Relaxed crystal structures

PdRuO4 (Cmmm), relaxed in r2SCAN:
{"group": "Cmmm", "cell": {"a": 6.397, "b": 6.417, "c": 3.11}, "sites": [["Ru", "2a", 0, 0, 0], ["Pd", "2c", 0.5, 0, 0.5], ["O", "4h", 0.1881, 0, 0.5], ["O", "4i", 0, 0.3025, 0]]}

NaRh2O4 (Pmmn), relaxed in r2SCAN:
{"group": "Pmmn", "origin": 2, "cell": {"a": 6.095, "b": 11.032, "c": 5.284}, "sites": [["Na", "2a", 0.25, 0.25, 0.5232], ["Na", "2b", 0.25, 0.75, 0.8468], ["Rh", "4c", 0, 0, 0], ["Rh", "4e", 0.25, -0.0048, 0.496], ["O", "8g", 0.0027, 0.0923, 0.3344], ["O", "4e", 0.25, 0.0843, 0.8253], ["O", "4e", 0.25, 0.9095, 0.1607]]}

TlRh2O4 (Pmmn), relaxed in r2SCAN:
{"group": "Pmmn", "origin": 2, "cell": {"a": 6.132, "b": 12.791, "c": 5.307}, "sites": [["Tl", "2a", 0.25, 0.25, 0.5458], ["Tl", "2b", 0.25, 0.75, 0.8702], ["Rh", "4c", 0, 0, 0], ["Rh", "4e", 0.25, -0.0026, 0.4982], ["O", "8g", 0.0016, 0.0771, 0.3333], ["O", "4e", 0.25, 0.0743, 0.8311], ["O", "4e", 0.25, 0.9228, 0.1632]]}

TlRh3O6 (Cmcm), relaxed in r2SCAN:
{"group": "Cmcm", "cell": {"a": 9.147, "b": 5.293, "c": 12.741}, "sites": [["Tl", "4c", 0, 0.6664, 0.25], ["Rh", "4a", 0, 0, 0], ["Rh", "8e", 0.3325, 0, 0], ["O", "8f", 0, 0.3356, 0.075], ["O", "16h", 0.3348, 0.3316, 0.0765]]}

LiCo3O6 (C2/m), relaxed in r2SCAN:
{"group": "C2/m", "cell": {"a": 4.837, "b": 8.346, "c": 5.088, "beta": 108.54}, "sites": [["Li", "2c", 0, 0, 0.5], ["Co", "2b", 0, 0.5, 0], ["Co", "4g", 0, 0.1676, 0], ["O", "4i", 0.2278, 0, 0.1968], ["O", "8j", 0.2354, 0.3363, 0.198]]}

AgRh2O4 (P2/m), relaxed in r2SCAN:
{"group": "P2/m", "cell": {"a": 5.333, "b": 3.065, "c": 6.575, "beta": 111.02}, "sites": [["Ag", "1g", 0.5, 0, 0.5], ["Rh", "1a", 0, 0, 0], ["Rh", "1e", 0.5, 0.5, 0], ["O", "2m", 0.4064, 0, 0.163], ["O", "2n", 0.8974, 0.5, 0.1498]]}

PdIrO4 (P2/m), relaxed in r2SCAN:
{"group": "P2/m", "cell": {"a": 4.433, "b": 3.164, "c": 4.567, "beta": 90.31}, "sites": [["Pd", "1a", 0, 0, 0], ["Ir", "1h", 0.5, 0.5, 0.5], ["O", "2m", 0.2852, 0, 0.6626], ["O", "2n", 0.227, 0.5, 0.1732]]}

TlRh3O6 (Cmmm), relaxed in r2SCAN:
{"group": "Cmmm", "cell": {"a": 7.177, "b": 10.326, "c": 3.122}, "sites": [["Tl", "2a", 0, 0, 0], ["Rh", "2b", 0.5, 0, 0], ["Rh", "4f", 0.25, 0.25, 0.5], ["O", "4j", 0, 0.1704, 0.5], ["O", "8p", 0.198, 0.3693, 0]]}

TlRh3O6 (P-1), relaxed in r2SCAN:
{"group": "P-1", "cell": {"a": 7.038, "b": 6.165, "c": 14.265, "alpha": 90, "beta": 117.73, "gamma": 77.36}, "sites": [["Tl", "2i", 0.2514, 0.1889, 0.2453], ["Tl", "2i", 0.1669, 0.711, 0.1176], ["Rh", "2i", 0.8425, 0.7889, 0.3156], ["Rh", "2i", 0.8381, 0.2911, 0.3148], ["Rh", "2i", 0.6204, 0.595, 0.1049], ["Rh", "2i", 0.6148, 0.0963, 0.1046], ["Rh", "2i", 0.3218, 0.9194, 0.5111], ["Rh", "2i", 0.3244, 0.4189, 0.5137], ["O", "2i", 0.9124, 0.5215, 0.2436], ["O", "2i", 0.909, 0.0233, 0.2427], ["O", "2i", 0.1343, 0.7156, 0.4395], ["O", "2i", 0.1338, 0.2174, 0.438], ["O", "2i", 0.4625, 0.8867, 0.4153], ["O", "2i", 0.4623, 0.3821, 0.4163], ["O", "2i", 0.2437, 0.9392, 0.6255], ["O", "2i", 0.2404, 0.4396, 0.6249], ["O", "2i", 0.6749, 0.833, 0.0307], ["O", "2i", 0.6756, 0.3296, 0.0294], ["O", "2i", 0.5552, 0.8601, 0.1792], ["O", "2i", 0.5517, 0.3633, 0.1784]]}

TlRh2O4 (Pnma), relaxed in r2SCAN:
{"group": "Pnma", "cell": {"a": 9.416, "b": 3.107, "c": 11.295}, "sites": [["Tl", "4c", 0.2389, 0.25, 0.1671], ["Rh", "4c", 0.0597, 0.25, 0.3914], ["Rh", "4c", 0.0858, 0.25, 0.9036], ["O", "4c", 0.0748, 0.25, 0.5684], ["O", "4c", 0.3011, 0.25, 0.8609], ["O", "4c", 0.3911, 0.25, 0.5206], ["O", "4c", 0.4641, 0.25, 0.2927]]}

TlRh2O4 (P21/m), relaxed in r2SCAN:
{"group": "P2_1/m", "cell": {"a": 5.309, "b": 6.134, "c": 6.6, "beta": 104.4}, "sites": [["Tl", "2e", 0.7102, 0.25, 0.5058], ["Rh", "2a", 0, 0, 0], ["Rh", "2e", 0.497, 0.25, 0.9955], ["O", "4f", 0.3811, 0.0017, 0.154], ["O", "2e", 0.8775, 0.25, 0.1492], ["O", "2e", 0.1164, 0.25, 0.8463]]}
